Relaxed structures from a DFT study of Os on Mo's site at the 1/2⟨111⟩ edge dislocation in Mo (Im-3m)

They can include metastable forms and reference structures, such as a clean host or a free molecule. Learned potentials proposed many of the starting structures, and made any amorphous part.

The defect in the dipole's cell (Mo608Os), relaxed in PBEsol with the first 428 atoms held:
609
Lattice="39.4671 0 0 0.48 30.9928 -2.5555 0 0 7.6665" pbc="T T T"
Mo 0.737 15.525 -1.279
Mo 19.166 15.548 -1.276
Mo 3.352 15.666 -1.283
Mo 16.553 15.688 -1.271
Mo 5.978 15.79 -1.285
Mo 13.926 15.808 -1.269
Mo 8.623 15.868 -1.281
Mo 11.278 15.875 -1.274
Mo 3.249 20.169 -1.292
Mo 16.651 20.191 -1.264
Mo 5.921 20.255 -1.288
Mo 8.605 20.305 -1.281
Mo 11.294 20.31 -1.274
Mo 13.979 20.27 -1.267
Mo 3.116 24.606 -1.279
Mo 16.776 24.633 -1.279
Mo 5.853 24.684 -1.278
Mo 8.585 24.732 -1.278
Mo 11.314 24.739 -1.277
Mo 14.043 24.704 -1.277
Mo 39.632 28.833 -1.274
Mo 19.711 28.874 -1.284
Mo 2.982 28.958 -1.275
Mo 16.897 29.002 -1.282
Mo 5.782 29.067 -1.276
Mo 8.563 29.141 -1.276
Mo 14.105 29.103 -1.283
Mo 11.332 29.156 -1.281
Mo 7.921 9.15 -0.061
Mo 0.536 0.027 -0.001
Mo 17.433 0.123 -0.001
Mo 3.369 0.162 -0.002
Mo 6.193 0.287 -0.003
Mo 14.602 0.259 -0.001
Mo 8.998 0.365 -0.001
Mo 11.792 0.355 -0.001
Mo 26 4.092 0.002
Mo 28.751 4.053 -0.001
Mo 31.499 4.063 -0.003
Mo 34.255 4.121 -0.004
Mo 23.237 4.174 0.003
Mo 37.024 4.211 -0.005
Mo 0.342 4.321 -0.009
Mo 20.457 4.281 0.006
Mo 3.151 4.448 -0.015
Mo 17.654 4.41 0.012
Mo 6.005 4.602 -0.018
Mo 14.806 4.567 0.015
Mo 11.882 4.737 0
Mo 8.942 4.756 -0.001
Mo 26.061 8.509 -0.007
Mo 28.769 8.474 -0.003
Mo 31.477 8.481 0.001
Mo 34.185 8.527 0.005
Mo 23.36 8.578 -0.009
Mo 36.887 8.604 0.007
Mo 20.668 8.673 -0.008
Mo 39.581 8.703 0.005
Mo 2.783 8.817 0
Mo 17.996 8.785 -0.003
Mo 15.368 8.926 0.015
Mo 5.402 8.957 -0.021
Mo 10.372 9.237 0.008
Mo 36.768 13.08 0.011
Mo 20.845 13.179 -0.012
Mo 39.395 13.207 0.009
Mo 2.541 13.349 0.006
Mo 18.233 13.32 -0.008
Mo 5.145 13.5 0.004
Mo 15.631 13.474 -0.004
Mo 7.76 13.626 0.002
Mo 13.021 13.609 -0.001
Mo 10.391 13.67 0
Mo 2.426 17.883 -0.013
Mo 18.353 17.864 0.012
Mo 5.066 17.995 -0.012
Mo 15.719 17.981 0.014
Mo 7.724 18.072 -0.007
Mo 10.396 18.096 0.002
Mo 13.065 18.064 0.01
Mo 2.286 22.367 -0.008
Mo 15.813 22.448 0.007
Mo 18.508 22.36 0.006
Mo 4.986 22.452 -0.007
Mo 7.693 22.509 -0.004
Mo 10.401 22.529 0.001
Mo 13.109 22.507 0.004
Mo 2.124 26.756 0.004
Mo 18.688 26.756 -0.007
Mo 4.898 26.854 0.002
Mo 7.657 26.924 0.001
Mo 10.407 26.95 0
Mo 13.156 26.926 -0.003
Mo 15.914 26.857 -0.004
Mo 35.763 30.797 -0.001
Mo 21.696 30.924 -0.001
Mo 38.594 30.931 -0.001
Mo 12.836 9.119 0.058
Mo 4.847 6.682 1.25
Mo 7.726 6.818 1.226
Mo 30.587 1.847 1.276
Mo 25.041 1.926 1.281
Mo 27.819 1.855 1.279
Mo 33.362 1.905 1.274
Mo 22.242 2.038 1.281
Mo 36.157 2.006 1.274
Mo 38.969 2.127 1.272
Mo 19.421 2.17 1.283
Mo 2.33 2.26 1.269
Mo 16.58 2.319 1.285
Mo 5.179 2.408 1.269
Mo 8.033 2.543 1.271
Mo 13.721 2.477 1.281
Mo 10.875 2.571 1.279
Mo 25.12 6.316 1.276
Mo 27.85 6.268 1.276
Mo 30.578 6.262 1.276
Mo 33.309 6.298 1.277
Mo 22.385 6.396 1.278
Mo 36.044 6.367 1.277
Mo 19.643 6.496 1.283
Mo 38.785 6.46 1.275
Mo 2.066 6.567 1.267
Mo 16.886 6.612 1.296
Mo 14.068 6.742 1.31
Mo 11.056 6.852 1.3
Mo 27.882 10.699 1.27
Mo 30.571 10.69 1.277
Mo 33.258 10.725 1.284
Mo 22.534 10.842 1.262
Mo 25.2 10.752 1.264
Mo 35.934 10.801 1.29
Mo 38.594 10.906 1.29
Mo 1.764 11.03 1.288
Mo 19.887 10.957 1.265
Mo 17.268 11.093 1.27
Mo 4.369 11.178 1.281
Mo 14.681 11.264 1.281
Mo 6.945 11.353 1.271
Mo 12.107 11.42 1.286
Mo 9.524 11.462 1.274
Mo 20.036 15.499 1.276
Mo 1.608 15.573 1.275
Mo 17.425 15.642 1.284
Mo 4.225 15.71 1.271
Mo 6.857 15.822 1.271
Mo 14.804 15.772 1.287
Mo 9.509 15.879 1.276
Mo 12.163 15.86 1.284
Mo 1.477 20.097 1.264
Mo 4.138 20.201 1.263
Mo 14.872 20.248 1.29
Mo 17.538 20.157 1.291
Mo 6.814 20.276 1.27
Mo 9.502 20.311 1.276
Mo 12.19 20.302 1.284
Mo 1.288 24.542 1.279
Mo 4.029 24.635 1.277
Mo 17.689 24.604 1.276
Mo 6.765 24.704 1.276
Mo 9.495 24.739 1.278
Mo 12.223 24.732 1.278
Mo 14.953 24.684 1.278
Mo 20.653 28.828 1.27
Mo 1.106 28.876 1.282
Mo 3.917 28.997 1.28
Mo 17.833 28.961 1.272
Mo 6.712 29.097 1.28
Mo 12.255 29.145 1.275
Mo 15.033 29.074 1.272
Mo 9.486 29.154 1.278
Mo 37.95 4.246 2.55
Mo 1.275 4.361 2.545
Mo 4.096 4.495 2.539
Mo 6.971 4.659 2.537
Mo 26.964 8.493 2.55
Mo 21.564 8.639 2.547
Mo 24.26 8.552 2.547
Mo 6.254 9.014 2.521
Mo 8.748 9.203 2.507
Mo 21.718 13.135 2.542
Mo 19.102 13.271 2.546
Mo 0.676 17.796 2.544
Mo 3.303 17.923 2.542
Mo 5.95 18.025 2.544
Mo 3.185 22.398 2.547
Mo 5.887 22.475 2.549
Mo 19.617 26.718 2.547
Mo 1.48 0.072 2.554
Mo 18.378 0.075 2.554
Mo 4.312 0.206 2.554
Mo 15.544 0.216 2.554
Mo 7.13 0.321 2.553
Mo 12.727 0.331 2.556
Mo 9.93 0.373 2.554
Mo 24.16 4.143 2.558
Mo 26.917 4.074 2.557
Mo 29.666 4.051 2.554
Mo 32.417 4.078 2.552
Mo 35.176 4.148 2.552
Mo 21.386 4.243 2.561
Mo 18.592 4.365 2.566
Mo 15.761 4.51 2.57
Mo 12.871 4.684 2.567
Mo 9.923 4.78 2.555
Mo 29.671 8.472 2.554
Mo 32.38 8.492 2.558
Mo 35.087 8.55 2.561
Mo 37.787 8.635 2.562
Mo 1.008 8.739 2.56
Mo 18.882 8.746 2.551
Mo 3.665 8.86 2.552
Mo 16.235 8.876 2.562
Mo 13.665 9.045 2.599
Mo 11.18 9.222 2.593
Mo 37.646 13.12 2.566
Mo 0.801 13.253 2.564
Mo 3.409 13.399 2.561
Mo 16.498 13.422 2.551
Mo 6.015 13.547 2.559
Mo 13.892 13.569 2.553
Mo 8.635 13.652 2.557
Mo 11.269 13.661 2.556
Mo 19.227 17.82 2.566
Mo 16.6 17.945 2.569
Mo 13.952 18.041 2.567
Mo 8.614 18.086 2.55
Mo 11.287 18.092 2.56
Mo 16.712 22.421 2.562
Mo 8.596 22.52 2.553
Mo 11.304 22.526 2.557
Mo 14.012 22.491 2.56
Mo 39.732 26.682 2.562
Mo 3.05 26.791 2.558
Mo 16.837 26.826 2.55
Mo 5.819 26.882 2.557
Mo 8.574 26.938 2.556
Mo 11.323 26.948 2.554
Mo 14.074 26.907 2.552
Mo 36.706 30.841 2.555
Mo 22.642 30.876 2.555
Mo 39.539 30.976 2.555
Mo 28.742 1.844 3.833
Mo 25.969 1.896 3.836
Mo 31.511 1.86 3.83
Mo 34.292 1.935 3.829
Mo 23.177 1.997 3.836
Mo 37.092 2.045 3.829
Mo 20.364 2.124 3.837
Mo 0.443 2.17 3.827
Mo 3.277 2.308 3.824
Mo 17.53 2.267 3.84
Mo 14.674 2.425 3.839
Mo 6.132 2.458 3.825
Mo 8.98 2.568 3.826
Mo 11.822 2.555 3.837
Mo 26.031 6.296 3.831
Mo 28.759 6.262 3.831
Mo 31.488 6.269 3.831
Mo 34.22 6.318 3.832
Mo 23.297 6.366 3.832
Mo 36.957 6.397 3.832
Mo 0.233 6.494 3.828
Mo 20.558 6.461 3.835
Mo 2.987 6.605 3.816
Mo 17.809 6.572 3.845
Mo 5.788 6.724 3.801
Mo 8.73 6.847 3.791
Mo 26.093 10.73 3.821
Mo 28.778 10.691 3.827
Mo 31.467 10.697 3.834
Mo 34.152 10.747 3.842
Mo 23.421 10.809 3.817
Mo 36.823 10.834 3.845
Mo 20.767 10.916 3.819
Mo 39.476 10.945 3.845
Mo 18.138 11.045 3.824
Mo 2.636 11.076 3.842
Mo 5.231 11.236 3.833
Mo 15.54 11.203 3.832
Mo 7.805 11.399 3.826
Mo 12.967 11.376 3.841
Mo 10.387 11.468 3.835
Mo 39.334 15.478 3.833
Mo 2.48 15.62 3.828
Mo 18.296 15.595 3.837
Mo 15.679 15.732 3.841
Mo 5.101 15.752 3.825
Mo 7.739 15.848 3.828
Mo 13.045 15.837 3.841
Mo 10.394 15.881 3.835
Mo 2.362 20.134 3.819
Mo 18.423 20.121 3.846
Mo 5.028 20.23 3.821
Mo 15.762 20.221 3.846
Mo 7.709 20.293 3.827
Mo 10.398 20.313 3.834
Mo 13.085 20.288 3.841
Mo 2.202 24.575 3.833
Mo 18.602 24.572 3.83
Mo 4.942 24.661 3.832
Mo 7.675 24.72 3.832
Mo 10.405 24.741 3.833
Mo 13.133 24.72 3.833
Mo 15.864 24.66 3.832
Mo 38.689 28.789 3.839
Mo 2.045 28.918 3.836
Mo 18.771 28.919 3.827
Mo 4.851 29.034 3.835
Mo 15.964 29.04 3.828
Mo 7.638 29.122 3.835
Mo 13.179 29.128 3.829
Mo 10.409 29.159 3.832
Mo 15.018 6.695 3.86
Mo 12.106 6.833 3.881
Mo 19.324 0.027 5.11
Mo 2.425 0.117 5.11
Mo 5.254 0.248 5.109
Mo 16.488 0.17 5.109
Mo 8.065 0.348 5.109
Mo 13.663 0.298 5.111
Mo 10.86 0.369 5.109
Mo 25.081 4.116 5.113
Mo 27.834 4.061 5.111
Mo 30.582 4.054 5.108
Mo 33.335 4.097 5.107
Mo 22.313 4.207 5.115
Mo 36.099 4.179 5.106
Mo 19.526 4.322 5.119
Mo 38.878 4.283 5.103
Mo 2.211 4.403 5.099
Mo 5.047 4.546 5.093
Mo 16.71 4.458 5.126
Mo 13.843 4.626 5.127
Mo 7.948 4.712 5.099
Mo 10.895 4.772 5.108
Mo 25.16 8.528 5.103
Mo 27.866 8.482 5.106
Mo 30.574 8.474 5.11
Mo 33.283 8.508 5.114
Mo 22.462 8.607 5.102
Mo 35.988 8.576 5.117
Mo 19.774 8.708 5.104
Mo 38.685 8.668 5.117
Mo 1.898 8.776 5.114
Mo 17.114 8.829 5.112
Mo 4.54 8.907 5.101
Mo 14.512 8.981 5.139
Mo 7.095 9.082 5.061
Mo 9.574 9.234 5.087
Mo 22.594 13.093 5.096
Mo 19.972 13.224 5.099
Mo 38.521 13.163 5.121
Mo 1.672 13.3 5.119
Mo 4.277 13.45 5.115
Mo 17.365 13.37 5.104
Mo 14.762 13.523 5.107
Mo 6.886 13.59 5.114
Mo 12.146 13.64 5.111
Mo 9.513 13.667 5.112
Mo 1.55 17.84 5.099
Mo 17.478 17.906 5.124
Mo 4.184 17.96 5.098
Mo 14.837 18.013 5.123
Mo 6.836 18.051 5.101
Mo 9.504 18.094 5.109
Mo 12.177 18.081 5.118
Mo 1.388 22.334 5.103
Mo 4.085 22.426 5.103
Mo 17.611 22.392 5.118
Mo 6.79 22.494 5.105
Mo 9.499 22.527 5.11
Mo 12.207 22.519 5.113
Mo 14.913 22.471 5.117
Mo 1.196 26.72 5.116
Mo 3.974 26.824 5.113
Mo 17.761 26.792 5.105
Mo 6.739 26.905 5.112
Mo 9.491 26.947 5.111
Mo 12.239 26.94 5.108
Mo 14.993 26.884 5.107
Mo 23.587 30.829 5.11
Mo 37.65 30.886 5.111
Mo 20.75 30.972 5.11
Mo 12.011 9.179 5.168
Mo 6.746 6.771 6.35
Mo 29.665 1.842 6.388
Mo 26.895 1.872 6.391
Mo 32.435 1.88 6.385
Mo 24.11 1.959 6.391
Mo 35.223 1.969 6.385
Mo 21.304 2.08 6.392
Mo 38.03 2.085 6.383
Mo 1.385 2.214 6.382
Mo 18.477 2.218 6.394
Mo 4.227 2.357 6.38
Mo 15.628 2.372 6.396
Mo 7.084 2.505 6.384
Mo 12.77 2.521 6.391
Mo 9.927 2.575 6.386
Mo 24.209 6.34 6.387
Mo 26.94 6.28 6.386
Mo 29.668 6.26 6.387
Mo 32.398 6.281 6.387
Mo 35.132 6.341 6.387
Mo 21.472 6.427 6.389
Mo 37.871 6.428 6.387
Mo 1.149 6.53 6.381
Mo 18.727 6.533 6.397
Mo 3.913 6.644 6.367
Mo 15.956 6.653 6.412
Mo 13.098 6.794 6.433
Mo 9.837 6.851 6.375
Mo 26.987 10.712 6.378
Mo 29.674 10.688 6.385
Mo 32.363 10.709 6.392
Mo 24.31 10.779 6.374
Mo 35.044 10.772 6.399
Mo 21.649 10.878 6.373
Mo 37.71 10.868 6.401
Mo 0.888 10.987 6.401
Mo 19.011 11 6.377
Mo 3.505 11.125 6.396
Mo 16.403 11.146 6.383
Mo 6.089 11.297 6.385
Mo 13.826 11.325 6.396
Mo 8.665 11.438 6.381
Mo 11.248 11.452 6.396
Mo 29.682 19.531 -1.28
Mo 27.105 19.631 -1.295
Mo 32.26 19.617 -1.265
Mo 24.531 19.797 -1.281
Mo 34.835 19.773 -1.277
Mo 37.434 19.928 -1.288
Mo 21.933 19.953 -1.27
Mo 0.595 20.057 -1.292
Mo 19.305 20.083 -1.266
Mo 27.968 24.149 -1.329
Mo 25.054 24.306 -1.307
Mo 22.263 24.427 -1.294
Mo 37.091 24.398 -1.262
Mo 19.515 24.539 -1.283
Mo 39.842 24.508 -1.275
Mo 28.259 28.434 -1.284
Mo 31.091 28.424 -1.272
Mo 33.941 28.544 -1.274
Mo 25.407 28.569 -1.283
Mo 22.546 28.732 -1.286
Mo 36.799 28.698 -1.271
Mo 31.369 24.138 -1.228
Mo 34.295 24.284 -1.249
Mo 28.879 21.771 -0.06
Mo 26.404 21.955 -0.053
Mo 28.786 12.911 -0.007
Mo 31.459 12.916 0.004
Mo 26.12 12.959 -0.013
Mo 34.121 12.979 0.009
Mo 23.473 13.056 -0.015
Mo 28.804 17.346 -0.001
Mo 31.441 17.343 -0.008
Mo 26.181 17.436 0.003
Mo 34.055 17.462 -0.005
Mo 23.574 17.577 0.002
Mo 36.661 17.606 -0.006
Mo 20.97 17.727 0.007
Mo 39.27 17.75 -0.01
Mo 33.81 21.996 0.035
Mo 23.833 22.124 -0.012
Mo 36.408 22.144 0.003
Mo 21.188 22.254 0.002
Mo 39.064 22.263 -0.006
Mo 30.154 26.196 0
Mo 27.22 26.299 -0.009
Mo 33.11 26.349 0.014
Mo 24.312 26.491 -0.018
Mo 35.983 26.512 0.016
Mo 21.482 26.635 -0.013
Mo 38.801 26.643 0.008
Mo 30.145 30.623 -0.001
Mo 27.351 30.664 -0.002
Mo 32.942 30.679 0.001
Mo 24.534 30.781 -0.001
Mo 31.309 21.807 0.098
Mo 25.999 24.262 1.235
Mo 27.909 15.142 1.27
Mo 30.563 15.124 1.277
Mo 25.268 15.229 1.266
Mo 33.216 15.182 1.284
Mo 35.845 15.296 1.283
Mo 22.647 15.357 1.27
Mo 38.463 15.431 1.279
Mo 30.546 19.54 1.274
Mo 27.965 19.591 1.272
Mo 25.39 19.74 1.27
Mo 33.123 19.659 1.29
Mo 35.7 19.83 1.273
Mo 22.802 19.905 1.281
Mo 20.184 20.042 1.288
Mo 38.308 19.973 1.266
Mo 29.03 24.084 1.275
Mo 32.394 24.191 1.327
Mo 35.239 24.324 1.303
Mo 23.185 24.389 1.256
Mo 38.011 24.436 1.287
Mo 20.429 24.504 1.27
Mo 29.204 28.416 1.275
Mo 26.36 28.515 1.273
Mo 32.039 28.454 1.283
Mo 34.897 28.598 1.284
Mo 23.497 28.681 1.269
Mo 37.747 28.744 1.284
Mo 27.007 12.937 2.543
Mo 24.352 13.019 2.54
Mo 37.529 17.656 2.548
Mo 27.221 21.904 2.484
Mo 24.693 22.074 2.533
Mo 0.493 22.299 2.549
Mo 25.269 26.434 2.536
Mo 22.421 26.59 2.54
Mo 29.677 12.906 2.552
Mo 32.348 12.932 2.562
Mo 35.006 13.008 2.565
Mo 29.68 17.336 2.553
Mo 27.052 17.394 2.555
Mo 32.31 17.383 2.551
Mo 24.441 17.526 2.556
Mo 34.924 17.508 2.551
Mo 21.839 17.678 2.561
Os 29.686 21.701 2.55
Mo 32.148 21.885 2.625
Mo 34.671 22.051 2.577
Mo 22.076 22.215 2.555
Mo 37.287 22.187 2.554
Mo 19.403 22.326 2.56
Mo 28.207 26.233 2.556
Mo 31.135 26.222 2.553
Mo 34.077 26.408 2.575
Mo 36.927 26.558 2.569
Mo 28.284 30.64 2.554
Mo 31.074 30.632 2.556
Mo 25.476 30.737 2.554
Mo 33.879 30.715 2.556
Mo 28.794 15.127 3.828
Mo 31.449 15.137 3.835
Mo 26.144 15.191 3.822
Mo 34.093 15.216 3.84
Mo 23.519 15.312 3.824
Mo 36.718 15.339 3.837
Mo 20.905 15.451 3.83
Mo 28.819 19.548 3.832
Mo 31.4 19.58 3.834
Mo 26.243 19.677 3.818
Mo 33.976 19.718 3.838
Mo 23.666 19.854 3.834
Mo 36.565 19.88 3.827
Mo 21.059 19.998 3.842
Mo 39.183 20.016 3.82
Mo 30.293 24.083 3.833
Mo 26.949 24.206 3.784
Mo 24.112 24.349 3.808
Mo 21.343 24.467 3.823
Mo 38.926 24.473 3.839
Mo 30.147 28.413 3.836
Mo 27.311 28.469 3.827
Mo 32.989 28.495 3.837
Mo 24.45 28.626 3.826
Mo 35.85 28.649 3.841
Mo 21.598 28.781 3.825
Mo 33.345 24.242 3.876
Mo 36.167 24.362 3.854
Mo 28.062 21.822 5.007
Mo 27.895 12.92 5.101
Mo 30.568 12.909 5.112
Mo 25.236 12.988 5.096
Mo 33.236 12.952 5.119
Mo 35.888 13.044 5.122
Mo 30.556 17.343 5.107
Mo 27.92 17.351 5.115
Mo 33.182 17.422 5.103
Mo 25.308 17.479 5.111
Mo 22.706 17.628 5.114
Mo 35.791 17.557 5.106
Mo 38.398 17.703 5.102
Mo 20.099 17.774 5.12
Mo 25.558 22.019 5.076
Mo 35.532 22.099 5.122
Mo 22.955 22.171 5.107
Mo 38.174 22.226 5.107
Mo 20.298 22.29 5.115
Mo 29.188 26.2 5.11
Mo 32.123 26.281 5.12
Mo 26.235 26.371 5.096
Mo 23.364 26.542 5.094
Mo 35.035 26.463 5.128
Mo 37.867 26.601 5.122
Mo 20.548 26.678 5.101
Mo 29.214 30.625 5.111
Mo 26.414 30.698 5.109
Mo 32.006 30.65 5.112
Mo 34.819 30.755 5.111
Mo 30.493 21.764 5.161
Mo 32.966 21.932 5.165
Mo 29.679 15.116 6.385
Mo 27.027 15.166 6.379
Mo 32.331 15.159 6.392
Mo 24.393 15.268 6.379
Mo 34.97 15.254 6.394
Mo 21.776 15.403 6.383
Mo 37.591 15.385 6.392
